Relaxed structures from a DFT study of Mg on Co's site at the basal ⟨a⟩ edge dislocation in Co (P63/mmc)

They can include metastable forms and reference structures, such as a clean host or a free molecule. Learned potentials proposed many of the starting structures, and made any amorphous part.

The defect in the dipole's cell (Co743Mg, net moment 1232.2 μB), relaxed in RPBE with the first 504 atoms held:
744
Lattice="39.1538 0 0 0.0682 24.4975 2.1788 0 0 8.7151" pbc="T T T"
Co 9.427 5.296 0.511
Co 12.111 5.293 0.528
Co 4.012 5.225 0.642
Co 6.728 5.303 0.561
Co 14.832 5.261 0.603
Co 38.115 0.956 0.746
Co 1.569 1.085 0.725
Co 4.181 1.202 0.7
Co 14.694 1.227 0.691
Co 6.795 1.272 0.68
Co 9.428 1.291 0.673
Co 12.07 1.279 0.676
Co 25.227 4.828 0.71
Co 27.77 4.785 0.712
Co 30.311 4.782 0.713
Co 32.853 4.818 0.712
Co 22.678 4.904 0.705
Co 35.397 4.888 0.71
Co 20.113 5.01 0.694
Co 37.952 4.985 0.704
Co 1.378 5.101 0.686
Co 17.511 5.135 0.667
Co 35.516 0.841 0.763
Co 5.88 9.446 0.857
Co 10.704 9.447 0.927
Co 8.297 9.457 0.914
Co 13.114 9.45 0.887
Co 8.098 3.301 1.234
Co 10.758 3.294 1.22
Co 2.815 3.167 1.345
Co 16.056 3.208 1.316
Co 5.452 3.277 1.287
Co 13.414 3.287 1.257
Co 31.605 2.765 1.446
Co 34.178 2.823 1.438
Co 36.756 2.914 1.421
Co 0.197 3.033 1.391
Co 18.688 3.068 1.37
Co 26.546 6.84 1.409
Co 29.05 6.818 1.407
Co 31.555 6.834 1.409
Co 24.046 6.899 1.417
Co 34.058 6.886 1.416
Co 21.556 6.989 1.432
Co 36.555 6.968 1.428
Co 39.034 7.077 1.449
Co 31.516 10.929 1.363
Co 33.972 10.98 1.388
Co 36.426 11.074 1.426
Co 36.335 15.195 1.408
Co 19.091 7.109 1.463
Co 2.326 7.209 1.496
Co 16.668 7.256 1.538
Co 38.873 11.199 1.466
Co 2.159 11.333 1.507
Co 16.831 11.371 1.524
Co 38.774 15.333 1.453
Co 2.073 15.455 1.482
Co 4.541 15.55 1.504
Co 7.018 15.61 1.521
Co 9.498 15.634 1.53
Co 11.977 15.621 1.527
Co 14.454 15.571 1.511
Co 4.726 7.351 1.606
Co 4.603 11.448 1.552
Co 7.053 11.51 1.598
Co 9.497 11.519 1.625
Co 11.937 11.513 1.614
Co 14.385 11.471 1.573
Co 7.105 7.394 1.748
Co 14.284 7.38 1.679
Co 9.499 7.357 1.81
Co 11.901 7.366 1.789
Co 8.084 5.301 2.708
Co 10.768 5.293 2.689
Co 13.466 5.29 2.739
Co 2.685 5.163 2.847
Co 16.184 5.202 2.819
Co 5.364 5.279 2.782
Co 24.104 8.946 2.848
Co 26.58 8.887 2.831
Co 29.059 8.865 2.824
Co 31.539 8.88 2.83
Co 34.017 8.931 2.846
Co 33.962 13.03 2.791
Co 36.408 13.135 2.837
Co 36.248 17.255 2.838
Co 36.815 0.895 2.934
Co 0.264 1.021 2.915
Co 2.875 1.147 2.892
Co 5.487 1.244 2.867
Co 16.001 1.18 2.883
Co 8.109 1.286 2.854
Co 10.75 1.288 2.852
Co 13.384 1.26 2.861
Co 26.499 4.802 2.89
Co 29.041 4.779 2.891
Co 31.582 4.795 2.891
Co 34.124 4.849 2.89
Co 23.953 4.862 2.887
Co 36.673 4.933 2.886
Co 0.084 5.042 2.875
Co 21.398 4.954 2.88
Co 18.818 5.07 2.862
Co 21.639 9.041 2.872
Co 36.488 9.019 2.867
Co 38.945 9.135 2.894
Co 19.189 9.169 2.905
Co 2.234 9.27 2.934
Co 38.848 13.268 2.879
Co 2.138 13.397 2.919
Co 38.682 17.392 2.898
Co 2 17.507 2.923
Co 4.494 17.596 2.936
Co 14.507 17.618 2.94
Co 6.996 17.656 2.944
Co 9.501 17.681 2.947
Co 12.005 17.668 2.946
Co 1.774 21.559 2.94
Co 4.356 21.657 2.92
Co 6.929 21.723 2.91
Co 12.077 21.736 2.91
Co 14.652 21.68 2.919
Co 9.502 21.751 2.907
Co 34.22 0.796 2.95
Co 16.754 9.315 2.956
Co 4.665 9.403 2.997
Co 14.325 9.43 3.032
Co 4.591 13.5 2.958
Co 14.402 13.522 2.971
Co 7.047 13.562 2.987
Co 9.499 13.581 2.998
Co 11.949 13.57 2.994
Co 35.703 21.3 3.024
Co 38.328 21.434 2.974
Co 9.501 9.449 3.107
Co 7.091 9.462 3.068
Co 11.908 9.45 3.091
Co 6.774 3.299 3.437
Co 9.428 3.297 3.399
Co 12.088 3.293 3.412
Co 1.503 3.099 3.549
Co 17.375 3.14 3.523
Co 4.133 3.23 3.496
Co 14.736 3.26 3.465
Co 32.892 2.789 3.622
Co 35.466 2.864 3.609
Co 38.051 2.971 3.586
Co 27.798 6.824 3.586
Co 30.302 6.821 3.586
Co 22.799 6.94 3.602
Co 25.295 6.865 3.591
Co 32.807 6.855 3.591
Co 35.308 6.923 3.6
Co 20.319 7.046 3.622
Co 37.798 7.02 3.615
Co 1.109 7.141 3.646
Co 32.744 10.949 3.552
Co 35.2 11.022 3.585
Co 37.65 11.134 3.625
Co 35.12 15.127 3.555
Co 37.553 15.265 3.612
Co 0.845 15.397 3.647
Co 3.142 19.59 3.646
Co 5.689 19.667 3.643
Co 8.231 19.712 3.642
Co 10.772 19.718 3.642
Co 13.314 19.685 3.644
Co 36.955 23.383 3.635
Co 0.411 23.512 3.613
Co 3.012 23.633 3.595
Co 5.606 23.722 3.579
Co 13.402 23.739 3.573
Co 15.998 23.662 3.589
Co 8.2 23.768 3.565
Co 10.802 23.773 3.561
Co 17.873 7.18 3.671
Co 3.531 7.281 3.721
Co 0.939 11.266 3.665
Co 18.051 11.304 3.68
Co 3.38 11.396 3.708
Co 15.61 11.429 3.727
Co 3.305 15.506 3.672
Co 15.69 15.533 3.68
Co 5.779 15.585 3.692
Co 8.258 15.627 3.706
Co 10.738 15.632 3.709
Co 13.216 15.601 3.699
Co 37.147 19.369 3.677
Co 0.583 19.487 3.654
Co 34.343 23.275 3.661
Co 15.473 7.331 3.782
Co 5.828 11.487 3.755
Co 8.277 11.519 3.794
Co 10.717 11.517 3.803
Co 13.16 11.499 3.775
Co 5.916 7.396 3.861
Co 13.095 7.382 3.925
Co 8.299 7.373 3.97
Co 10.701 7.354 3.988
Co 6.728 5.302 4.919
Co 9.427 5.296 4.868
Co 12.111 5.294 4.886
Co 14.694 1.227 5.049
Co 6.795 1.272 5.037
Co 9.428 1.291 5.031
Co 12.07 1.279 5.034
Co 1.378 5.101 5.043
Co 17.511 5.135 5.024
Co 4.011 5.226 4.999
Co 14.831 5.261 4.96
Co 25.342 8.911 5.017
Co 27.82 8.871 5.004
Co 30.299 8.868 5.004
Co 32.779 8.901 5.016
Co 22.87 8.989 5.038
Co 35.254 8.971 5.035
Co 35.186 13.076 4.993
Co 37.628 13.2 5.037
Co 35.048 17.182 4.961
Co 35.516 0.841 5.121
Co 38.115 0.956 5.104
Co 1.569 1.085 5.083
Co 4.181 1.202 5.058
Co 25.227 4.828 5.067
Co 27.77 4.785 5.07
Co 30.311 4.782 5.07
Co 32.853 4.818 5.07
Co 22.678 4.904 5.063
Co 35.397 4.888 5.068
Co 20.113 5.01 5.052
Co 37.952 4.985 5.061
Co 20.412 9.102 5.065
Co 37.719 9.074 5.058
Co 1.014 9.201 5.09
Co 17.97 9.241 5.106
Co 3.45 9.34 5.14
Co 0.915 13.334 5.078
Co 3.363 13.453 5.117
Co 15.628 13.481 5.131
Co 37.459 17.326 5.054
Co 0.76 17.452 5.092
Co 3.245 17.555 5.109
Co 5.744 17.63 5.119
Co 13.257 17.647 5.123
Co 8.248 17.673 5.125
Co 10.753 17.679 5.126
Co 0.477 21.499 5.134
Co 3.067 21.612 5.108
Co 5.642 21.695 5.093
Co 8.215 21.742 5.087
Co 10.789 21.749 5.087
Co 13.364 21.713 5.092
Co 5.88 9.446 5.214
Co 15.539 9.382 5.171
Co 13.114 9.45 5.245
Co 5.819 13.536 5.153
Co 8.274 13.576 5.174
Co 10.724 13.579 5.176
Co 13.175 13.552 5.164
Co 37.018 21.367 5.176
Co 10.704 9.447 5.285
Co 8.297 9.457 5.272
Co 5.452 3.278 5.645
Co 8.099 3.301 5.591
Co 10.759 3.294 5.577
Co 13.414 3.287 5.615
Co 0.197 3.033 5.748
Co 18.688 3.068 5.727
Co 2.815 3.167 5.703
Co 16.056 3.208 5.674
Co 31.516 10.929 5.72
Co 33.972 10.98 5.746
Co 6.902 23.75 5.75
Co 9.5 23.775 5.739
Co 12.103 23.761 5.744
Co 31.605 2.765 5.803
Co 34.178 2.823 5.795
Co 36.756 2.914 5.778
Co 26.546 6.84 5.767
Co 29.05 6.818 5.765
Co 31.555 6.834 5.767
Co 24.046 6.899 5.774
Co 34.058 6.886 5.774
Co 21.556 6.989 5.789
Co 36.555 6.968 5.786
Co 19.091 7.109 5.82
Co 39.034 7.077 5.806
Co 36.426 11.074 5.784
Co 38.873 11.199 5.823
Co 36.335 15.195 5.766
Co 38.774 15.333 5.81
Co 2.073 15.455 5.839
Co 38.447 19.429 5.842
Co 1.865 19.542 5.828
Co 4.416 19.633 5.823
Co 6.96 19.694 5.821
Co 9.501 19.72 5.82
Co 12.043 19.706 5.822
Co 14.587 19.655 5.824
Co 35.649 23.324 5.827
Co 38.261 23.447 5.803
Co 1.712 23.575 5.783
Co 4.309 23.683 5.766
Co 14.7 23.706 5.76
Co 2.326 7.209 5.854
Co 16.668 7.256 5.895
Co 2.159 11.333 5.865
Co 4.603 11.448 5.91
Co 16.831 11.371 5.882
Co 14.385 11.471 5.93
Co 4.541 15.55 5.861
Co 7.018 15.61 5.879
Co 9.498 15.634 5.888
Co 11.977 15.621 5.884
Co 14.454 15.571 5.869
Co 35.831 19.305 5.878
Co 4.726 7.352 5.964
Co 14.284 7.38 6.036
Co 7.053 11.51 5.956
Co 9.497 11.519 5.982
Co 11.937 11.513 5.972
Co 7.105 7.393 6.106
Co 11.901 7.366 6.147
Co 9.498 7.357 6.167
Co 10.768 5.293 7.047
Co 5.364 5.28 7.14
Co 8.084 5.301 7.065
Co 13.467 5.29 7.097
Co 33.962 13.03 7.148
Co 2.875 1.147 7.249
Co 5.487 1.244 7.225
Co 16.001 1.18 7.24
Co 8.109 1.286 7.211
Co 10.75 1.288 7.21
Co 13.385 1.26 7.218
Co 26.499 4.802 7.247
Co 29.041 4.779 7.249
Co 31.582 4.795 7.249
Co 34.124 4.849 7.248
Co 23.953 4.862 7.244
Co 36.673 4.933 7.244
Co 0.084 5.042 7.233
Co 21.398 4.954 7.237
Co 18.818 5.07 7.22
Co 2.685 5.163 7.205
Co 16.184 5.202 7.176
Co 24.104 8.946 7.205
Co 26.58 8.887 7.188
Co 29.059 8.865 7.181
Co 31.539 8.88 7.188
Co 34.017 8.931 7.204
Co 21.639 9.041 7.229
Co 36.488 9.019 7.225
Co 36.408 13.135 7.194
Co 38.848 13.268 7.237
Co 36.248 17.255 7.195
Co 34.22 0.796 7.308
Co 36.815 0.895 7.292
Co 0.264 1.021 7.273
Co 38.945 9.135 7.252
Co 19.189 9.169 7.262
Co 2.234 9.27 7.291
Co 16.754 9.314 7.314
Co 2.138 13.397 7.276
Co 4.591 13.5 7.315
Co 14.402 13.522 7.328
Co 7.047 13.562 7.345
Co 38.682 17.392 7.256
Co 2 17.507 7.28
Co 4.494 17.596 7.293
Co 14.507 17.618 7.297
Co 6.996 17.656 7.302
Co 9.501 17.681 7.305
Co 12.005 17.668 7.304
Co 38.328 21.434 7.332
Co 1.774 21.558 7.298
Co 4.356 21.658 7.278
Co 6.929 21.723 7.268
Co 12.077 21.736 7.267
Co 14.652 21.68 7.276
Co 9.502 21.751 7.265
Co 4.665 9.403 7.354
Co 14.325 9.43 7.389
Co 7.091 9.461 7.426
Co 11.908 9.45 7.449
Co 9.499 13.581 7.356
Co 11.949 13.57 7.351
Co 35.703 21.3 7.382
Co 9.501 9.449 7.464
Co 6.773 3.299 7.794
Co 9.428 3.296 7.756
Co 12.088 3.293 7.769
Co 14.736 3.26 7.823
Co 38.051 2.971 7.944
Co 1.503 3.099 7.906
Co 17.375 3.14 7.881
Co 4.133 3.23 7.853
Co 27.798 6.824 7.944
Co 30.302 6.821 7.944
Co 25.295 6.865 7.948
Co 32.807 6.855 7.948
Co 32.744 10.949 7.909
Co 35.2 11.022 7.943
Co 35.12 15.127 7.912
Co 5.605 23.722 7.937
Co 13.402 23.739 7.93
Co 15.998 23.662 7.947
Co 8.2 23.768 7.922
Co 10.802 23.773 7.919
Co 32.892 2.789 7.979
Co 35.466 2.864 7.967
Co 22.799 6.94 7.959
Co 35.308 6.923 7.958
Co 20.319 7.046 7.98
Co 37.798 7.02 7.973
Co 1.109 7.141 8.003
Co 17.873 7.18 8.028
Co 37.65 11.134 7.982
Co 0.939 11.266 8.022
Co 18.051 11.304 8.037
Co 37.553 15.265 7.969
Co 0.845 15.397 8.005
Co 3.305 15.506 8.03
Co 15.69 15.532 8.037
Co 5.779 15.585 8.049
Co 37.147 19.368 8.035
Co 0.583 19.487 8.012
Co 3.142 19.59 8.003
Co 5.689 19.667 8
Co 8.231 19.712 7.999
Co 10.772 19.718 8
Co 13.314 19.685 8.001
Co 34.343 23.275 8.018
Co 36.955 23.383 7.993
Co 0.411 23.512 7.971
Co 3.012 23.633 7.953
Co 3.531 7.281 8.078
Co 15.473 7.33 8.139
Co 3.38 11.396 8.066
Co 15.61 11.429 8.085
Co 5.828 11.487 8.112
Co 13.16 11.5 8.132
Co 8.258 15.627 8.063
Co 10.738 15.632 8.067
Co 13.216 15.601 8.056
Co 5.916 7.397 8.218
Co 8.276 11.519 8.152
Co 10.717 11.517 8.16
Co 8.298 7.372 8.327
Co 10.701 7.354 8.346
Co 13.095 7.382 8.282
Co 35.186 13.076 9.35
Co 35.048 17.182 9.318
Co 25.342 8.911 9.374
Co 27.82 8.871 9.362
Co 30.299 8.868 9.361
Co 32.779 8.901 9.373
Co 22.87 8.989 9.395
Co 35.254 8.971 9.392
Co 20.412 9.102 9.423
Co 37.719 9.074 9.416
Co 1.014 9.201 9.448
Co 37.628 13.2 9.395
Co 0.915 13.334 9.435
Co 37.459 17.326 9.411
Co 0.76 17.452 9.449
Co 5.642 21.695 9.45
Co 8.215 21.742 9.444
Co 10.789 21.749 9.444
Co 13.364 21.713 9.449
Co 17.97 9.241 9.464
Co 3.45 9.34 9.498
Co 15.539 9.382 9.529
Co 3.363 13.453 9.475
Co 5.819 13.536 9.511
Co 15.628 13.481 9.489
Co 8.274 13.576 9.531
Co 10.724 13.579 9.534
Co 13.175 13.551 9.521
Co 3.245 17.555 9.466
Co 5.744 17.63 9.477
Co 13.257 17.647 9.48
Co 8.248 17.673 9.482
Co 10.753 17.679 9.484
Co 37.018 21.367 9.533
Co 0.477 21.499 9.492
Co 3.066 21.612 9.465
Co 1.712 23.575 10.14
Co 4.309 23.683 10.124
Co 6.902 23.75 10.108
Co 14.7 23.706 10.117
Co 9.5 23.776 10.097
Co 12.103 23.761 10.102
Co 35.831 19.305 10.236
Co 38.447 19.429 10.2
Co 1.865 19.542 10.185
Co 4.416 19.632 10.18
Co 6.96 19.694 10.178
Co 9.501 19.72 10.178
Co 12.043 19.706 10.179
Co 14.587 19.655 10.181
Co 35.649 23.324 10.184
Co 38.261 23.447 10.16
Co 19.924 0.988 0.742
Co 17.308 1.122 0.717
Co 27.729 0.743 0.795
Co 30.331 0.732 0.793
Co 25.127 0.774 0.779
Co 32.926 0.764 0.779
Co 22.531 0.871 0.763
Co 24.242 15.052 1.339
Co 23.882 2.837 1.433
Co 26.456 2.773 1.445
Co 29.033 2.752 1.448
Co 21.295 2.941 1.408
Co 26.616 10.932 1.364
Co 29.066 10.916 1.357
Co 24.16 10.991 1.391
Co 21.71 11.096 1.433
Co 21.816 15.222 1.411
Co 19.269 11.233 1.478
Co 19.376 15.363 1.458
Co 16.922 15.483 1.488
Co 26.681 17.101 2.593
Co 29.081 17.138 2.551
Co 31.478 17.108 2.59
Co 29.07 12.978 2.728
Co 31.512 12.981 2.748
Co 24.271 17.052 2.729
Co 33.856 17.119 2.714
Co 24.178 13.033 2.795
Co 26.628 12.979 2.75
Co 21.733 13.154 2.838
Co 21.901 17.288 2.842
Co 21.226 0.923 2.929
Co 18.615 1.056 2.908
Co 19.296 13.3 2.886
Co 16.853 13.429 2.931
Co 19.467 17.421 2.899
Co 16.997 17.534 2.924
Co 17.229 21.589 2.934
Co 26.425 0.748 2.97
Co 29.031 0.729 2.974
Co 31.63 0.742 2.965
Co 23.832 0.812 2.952
Co 22.472 21.304 3.022
Co 19.829 21.468 2.966
Co 27.768 21.208 3.131
Co 30.428 21.203 3.121
Co 33.072 21.209 3.076
Co 25.117 21.281 3.131
Co 27.871 15.045 3.433
Co 30.278 15.041 3.436
Co 27.842 10.92 3.538
Co 30.29 10.919 3.537
Co 25.46 15.038 3.489
Co 32.692 15.04 3.484
Co 25.169 2.802 3.619
Co 27.745 2.757 3.625
Co 30.32 2.755 3.626
Co 22.59 2.884 3.6
Co 19.995 3.002 3.57
Co 22.933 11.038 3.591
Co 25.388 10.957 3.554
Co 20.488 11.162 3.634
Co 23.021 15.132 3.563
Co 20.595 15.294 3.615
Co 15.857 19.616 3.646
Co 21.214 23.409 3.626
Co 18.598 23.547 3.605
Co 18.15 15.427 3.653
Co 34.498 19.244 3.73
Co 20.987 19.397 3.67
Co 18.41 19.518 3.652
Co 26.467 23.235 3.68
Co 29.103 23.216 3.683
Co 31.735 23.222 3.679
Co 23.825 23.292 3.661
Co 23.63 19.237 3.793
Co 31.789 19.194 3.811
Co 26.501 19.202 3.879
Co 29.131 19.199 3.857
Co 27.882 17.125 4.738
Co 30.284 17.129 4.74
Co 25.479 17.133 4.803
Co 32.669 17.097 4.822
Co 27.851 12.979 4.913
Co 30.29 12.978 4.913
Co 32.737 12.998 4.947
Co 25.402 13.002 4.951
Co 22.955 13.091 4.999
Co 20.515 13.226 5.041
Co 23.094 17.174 4.979
Co 30.334 0.731 5.148
Co 25.129 0.778 5.14
Co 32.927 0.765 5.136
Co 22.527 0.865 5.119
Co 19.92 0.99 5.097
Co 17.307 1.122 5.074
Co 18.075 13.367 5.087
Co 20.689 17.353 5.056
Co 18.235 17.481 5.093
Co 15.753 17.579 5.112
Co 18.523 21.532 5.125
Co 15.938 21.639 5.103
Co 27.731 0.734 5.152
Co 34.389 21.244 5.228
Co 21.135 21.397 5.163
Co 26.437 21.216 5.319
Co 29.101 21.209 5.305
Co 31.754 21.199 5.28
Co 23.779 21.259 5.258
Co 26.666 15.038 5.627
Co 29.074 15.048 5.61
Co 31.483 15.035 5.634
Co 26.616 10.933 5.721
Co 29.066 10.917 5.714
Co 24.161 10.991 5.748
Co 24.246 15.089 5.698
Co 33.905 15.071 5.698
Co 23.881 2.837 5.79
Co 26.458 2.773 5.801
Co 29.033 2.751 5.804
Co 21.294 2.94 5.766
Co 21.71 11.097 5.791
Co 19.269 11.232 5.836
Co 21.809 15.211 5.773
Co 19.374 15.362 5.815
Co 16.922 15.483 5.846
Co 19.693 19.46 5.835
Co 17.131 19.57 5.827
Co 22.517 23.353 5.818
Co 19.902 23.48 5.793
Co 17.296 23.609 5.775
Co 22.292 19.323 5.866
Co 25.142 23.247 5.853
Co 27.782 23.223 5.859
Co 30.421 23.214 5.86
Co 33.041 23.242 5.85
Co 25.044 19.229 5.957
Co 27.783 19.199 6.016
Co 30.448 19.199 6.018
Co 33.144 19.204 5.95
Co 26.677 17.107 6.926
Co 29.077 17.145 6.91
Co 31.477 17.11 6.947
Co 24.174 13.037 7.15
Co 26.633 12.982 7.105
Co 29.071 12.98 7.088
Co 31.513 12.981 7.106
Co 33.856 17.119 7.072
Co 24.304 17.154 7.072
Co 21.733 13.157 7.199
Co 19.296 13.299 7.243
Co 21.9 17.273 7.199
Co 26.428 0.748 7.323
Co 29.035 0.734 7.33
Co 31.631 0.744 7.322
Co 23.827 0.812 7.305
Co 21.224 0.929 7.287
Co 18.615 1.058 7.266
Co 16.853 13.429 7.288
Co 19.468 17.421 7.256
Co 16.996 17.534 7.282
Co 19.818 21.472 7.319
Co 17.228 21.59 7.291
Co 33.073 21.209 7.433
Co 22.424 21.339 7.367
Co 25.11 21.188 7.501
Co 27.797 21.215 7.479
Co 30.437 21.208 7.475
Co 25.458 15.026 7.826
Co 30.279 15.042 7.793
Co 32.692 15.041 7.842
Co 27.872 15.053 7.796
Co 19.994 3.002 7.928
Co 27.841 10.92 7.894
Co 30.29 10.919 7.894
Co 22.934 11.038 7.947
Co 25.388 10.956 7.909
Co 23.031 15.149 7.915
Co 25.169 2.799 7.976
Co 27.745 2.757 7.982
Co 30.321 2.756 7.984
Co 22.59 2.884 7.958
Co 20.489 11.162 7.992
Co 20.596 15.29 7.975
Co 18.151 15.426 8.01
Co 23.555 19.268 8.013
Co 20.969 19.396 8.023
Co 18.407 19.518 8.009
Co 15.856 19.616 8.004
Co 26.463 23.228 8.026
Co 29.105 23.218 8.042
Co 31.735 23.224 8.037
Co 23.826 23.294 8.003
Co 21.204 23.417 7.987
Co 18.596 23.549 7.963
Co 26.515 19.202 8.113
Co 34.498 19.244 8.088
Co 29.131 19.21 8.203
Co 31.79 19.196 8.167
Co 30.276 17.126 9.095
Co 27.864 17.164 9.098
Co 25.492 16.995 9.152
Co 32.665 17.099 9.18
Co 25.406 12.995 9.305
Co 27.853 12.974 9.268
Co 30.291 12.978 9.271
Co 32.737 12.998 9.305
Co 22.95 13.087 9.35
Co 23.116 17.203 9.321
Co 20.514 13.229 9.4
Co 18.075 13.367 9.445
Co 20.691 17.35 9.411
Co 18.237 17.481 9.45
Co 15.753 17.579 9.469
Co 21.117 21.405 9.522
Co 18.521 21.532 9.484
Co 15.938 21.639 9.461
Co 31.754 21.2 9.639
Co 34.389 21.244 9.585
Co 23.713 21.341 9.567
Co 26.501 21.276 9.639
Co 29.12 21.217 9.663
Co 26.671 15.024 9.995
Co 31.483 15.035 9.992
Co 29.073 15.051 9.962
Co 33.904 15.072 10.055
Co 17.295 23.61 10.134
Co 22.249 19.322 10.211
Co 19.692 19.459 10.196
Co 17.129 19.57 10.185
Co 25.141 23.246 10.201
Co 27.794 23.23 10.223
Co 30.426 23.22 10.221
Co 33.042 23.243 10.208
Co 22.507 23.356 10.183
Co 19.898 23.484 10.154
Mg 25.04 19.213 10.28
Co 33.147 19.204 10.307
Co 27.855 19.21 10.39
Co 30.449 19.196 10.375
